Relaxed structures: I4/mmm HfH2(101) on Fm-3m Ag(100)

8 cells of HfH2(101) on 9 of Ag(100), with [1-1-1] along [01-3]; the film is strained by −0.1% and −1.4% in the plane and +1.0% along its normal. The learned potential PET-MAD placed the film on the substrate, for up to three pairs of terminations. DFT then relaxed up to 6 Å on each side of the interface, with the rest of the substrate held and the rest of the film rigid, and the same atoms of each slab alone.

The interface (54 Ag, 64 H and 32 Hf atoms), relaxed in r2SCAN+rVV10:
150
Lattice="2.8869 5.7737 0 -11.5475 2.8869 0 0 0 35.84" pbc="T T F"
Ag -4.333 1.445 7.046
Ag -1.446 1.445 7.046
Ag -10.107 4.332 7.046
Ag -7.22 4.332 7.046
Ag -4.333 4.332 7.046
Ag -1.446 4.332 7.046
Ag 1.441 4.332 7.046
Ag -7.22 7.219 7.046
Ag -4.333 7.219 7.046
Ag -0.002 0 9.054
Ag -8.662 2.887 9.054
Ag -5.776 2.887 9.054
Ag -2.889 2.887 9.054
Ag -0.002 2.887 9.054
Ag -8.662 5.774 9.054
Ag -5.776 5.774 9.054
Ag -2.889 5.774 9.054
Ag -0.002 5.774 9.054
Ag -4.33 1.445 11.099
Ag -1.443 1.445 11.099
Ag -10.103 4.332 11.099
Ag -7.216 4.332 11.099
Ag -4.33 4.332 11.099
Ag -1.443 4.332 11.099
Ag 1.444 4.332 11.099
Ag -7.216 7.219 11.099
Ag -4.33 7.219 11.099
Ag -8.662 2.883 13.129
Ag -5.772 2.884 13.125
Ag -2.881 2.886 13.131
Ag 0.005 2.889 13.141
Ag -8.659 5.779 13.148
Ag -5.775 5.78 13.148
Ag -2.888 5.778 13.142
Ag -0.001 5.775 13.138
Ag 2.885 5.771 13.135
Ag -1.443 1.435 15.172
Ag -4.337 1.455 15.175
Ag -10.096 4.302 15.164
Ag -7.204 4.298 15.154
Ag -4.318 4.314 15.153
Ag -1.438 4.339 15.168
Ag 1.439 4.357 15.188
Ag -7.229 7.248 15.196
Ag -4.341 7.242 15.185
Ag -2.701 2.902 17.223
Ag 0.124 2.881 17.176
Ag -8.64 5.755 17.151
Ag -5.86 5.761 17.153
Ag -3.05 5.787 17.189
Ag -0.173 5.812 17.244
Ag -0.092 0.037 17.273
Ag -8.611 2.914 17.273
Ag -5.609 2.913 17.26
H -6.752 2.203 19.174
H -3.508 2.231 19.179
H -0.269 2.256 19.186
H -8.581 5.147 19.184
H -5.344 5.128 19.178
H -2.094 5.096 19.178
H 1.17 5.075 19.186
H -7.117 7.961 19.181
Hf -1.852 1.234 19.69
Hf -10.174 4.123 19.671
Hf -6.953 4.127 19.68
Hf -3.72 4.138 19.715
Hf -2.204 7.015 19.727
Hf -0.459 4.153 19.76
Hf -8.729 7.045 19.786
Hf -5.459 7.032 19.768
H -0.235 0.269 20.478
H -8.552 3.147 20.469
H -5.318 3.132 20.463
H -2.069 3.125 20.46
H 1.191 3.124 20.46
H -7.095 6.012 20.464
H -3.838 6.02 20.472
H -0.588 6.035 20.48
H -1.996 1.165 21.762
H -3.804 4.043 21.771
H -0.555 4.04 21.796
H -10.298 4.055 21.752
H -7.052 4.05 21.755
H -8.853 6.925 21.81
H -5.604 6.926 21.801
H -2.357 6.931 21.78
Hf -0.362 0.176 22.501
Hf -8.668 3.059 22.495
Hf -5.423 3.054 22.494
Hf -2.172 3.053 22.499
Hf 1.082 3.052 22.507
Hf -7.213 5.938 22.51
Hf -3.964 5.941 22.509
Hf -0.718 5.947 22.506
H -7.056 2.056 23.196
H -3.808 2.058 23.191
H -0.558 2.058 23.19
H -8.854 4.94 23.191
H -5.604 4.937 23.193
H -2.356 4.939 23.196
H 0.89 4.941 23.199
H -7.413 7.829 23.199
H -8.874 2.923 24.543
H -5.627 2.923 24.543
H -2.379 2.923 24.543
H 0.869 2.923 24.543
H -7.431 5.81 24.543
H -4.183 5.81 24.543
H -0.935 5.81 24.543
H 2.312 5.81 24.543
Hf -7.255 1.928 25.23
Hf -4.007 1.928 25.23
Hf -0.76 1.928 25.23
Hf -9.059 4.815 25.23
Hf -5.812 4.815 25.23
Hf -2.564 4.815 25.23
Hf 0.684 4.815 25.23
Hf -7.616 7.702 25.23
H -2.384 0.931 25.983
H -10.684 3.818 25.983
H -7.436 3.818 25.983
H -4.189 3.818 25.983
H -0.941 3.818 25.983
H -9.241 6.705 25.983
H -5.993 6.705 25.983
H -2.745 6.705 25.983
H -4.201 1.804 27.296
H -0.953 1.804 27.296
H -9.253 4.691 27.296
H -6.005 4.691 27.296
H -2.757 4.691 27.296
H 0.49 4.691 27.296
H -7.809 7.578 27.296
H -4.562 7.578 27.296
Hf -2.593 0.801 28.009
Hf -10.893 3.688 28.009
Hf -7.645 3.688 28.009
Hf -4.397 3.688 28.009
Hf -1.15 3.688 28.009
Hf -9.449 6.574 28.009
Hf -6.202 6.575 28.009
Hf -2.954 6.574 28.009
H -9.249 2.71 28.827
H -6.001 2.71 28.827
H -2.753 2.71 28.827
H 0.495 2.71 28.827
H -7.805 5.597 28.827
H -4.558 5.597 28.827
H -1.31 5.597 28.827
H 1.938 5.597 28.827

The strained slab of I4/mmm HfH2(101) alone (64 H and 32 Hf atoms), relaxed in r2SCAN+rVV10:
96
Lattice="2.8869 5.7737 0 -11.5475 2.8869 0 0 0 23.04" pbc="T T F"
H -6.577 2.307 6.564
H -3.329 2.307 6.564
H -0.082 2.307 6.564
H -8.381 5.194 6.564
H -5.134 5.194 6.564
H -1.886 5.194 6.564
H 1.362 5.194 6.564
H -6.938 8.081 6.564
Hf -4.918 1.333 7.434
Hf -1.67 1.333 7.434
Hf -9.97 4.22 7.434
Hf -6.722 4.22 7.434
Hf -3.474 4.22 7.434
Hf -0.227 4.22 7.434
Hf -8.526 7.107 7.434
Hf -5.279 7.107 7.434
H -0.063 0.328 8.082
H -8.363 3.215 8.082
H -5.115 3.215 8.082
H -1.867 3.215 8.082
H 1.38 3.215 8.082
H -6.92 6.102 8.082
H -3.672 6.102 8.082
H -0.424 6.102 8.082
H -1.889 1.201 9.411
H -10.189 4.088 9.411
H -6.941 4.088 9.411
H -3.693 4.088 9.411
H -0.445 4.088 9.411
H -8.745 6.975 9.411
H -5.497 6.975 9.411
H -2.25 6.975 9.411
Hf -0.289 0.192 10.158
Hf -8.588 3.079 10.158
Hf -5.34 3.079 10.158
Hf -2.093 3.079 10.158
Hf 1.155 3.079 10.158
Hf -7.145 5.966 10.158
Hf -3.897 5.966 10.158
Hf -0.649 5.966 10.158
H -6.977 2.08 10.847
H -3.729 2.08 10.847
H -0.481 2.08 10.847
H -8.781 4.967 10.847
H -5.533 4.967 10.847
H -2.286 4.967 10.847
H 0.962 4.967 10.847
H -7.338 7.854 10.847
H -8.826 2.937 12.188
H -5.578 2.937 12.188
H -2.33 2.937 12.188
H 0.917 2.937 12.188
H -7.383 5.824 12.188
H -4.135 5.824 12.188
H -0.887 5.824 12.188
H 2.361 5.824 12.188
Hf -7.207 1.942 12.876
Hf -3.959 1.942 12.876
Hf -0.711 1.942 12.876
Hf -9.011 4.829 12.876
Hf -5.763 4.829 12.876
Hf -2.516 4.829 12.876
Hf 0.732 4.829 12.876
Hf -7.568 7.716 12.876
H -2.336 0.945 13.629
H -10.636 3.832 13.629
H -7.388 3.832 13.629
H -4.14 3.832 13.629
H -0.893 3.832 13.629
H -9.192 6.719 13.629
H -5.945 6.719 13.629
H -2.697 6.719 13.629
H -4.152 1.818 14.942
H -0.905 1.818 14.942
H -9.204 4.705 14.942
H -5.957 4.705 14.942
H -2.709 4.705 14.942
H 0.539 4.705 14.942
H -7.761 7.592 14.942
H -4.513 7.592 14.942
Hf -2.545 0.815 15.654
Hf -10.845 3.701 15.654
Hf -7.597 3.701 15.654
Hf -4.349 3.701 15.654
Hf -1.101 3.701 15.654
Hf -9.401 6.588 15.654
Hf -6.153 6.588 15.654
Hf -2.906 6.588 15.654
H -9.2 2.724 16.472
H -5.953 2.724 16.472
H -2.705 2.724 16.472
H 0.543 2.724 16.472
H -7.757 5.611 16.472
H -4.509 5.611 16.472
H -1.261 5.611 16.472
H 1.986 5.611 16.472
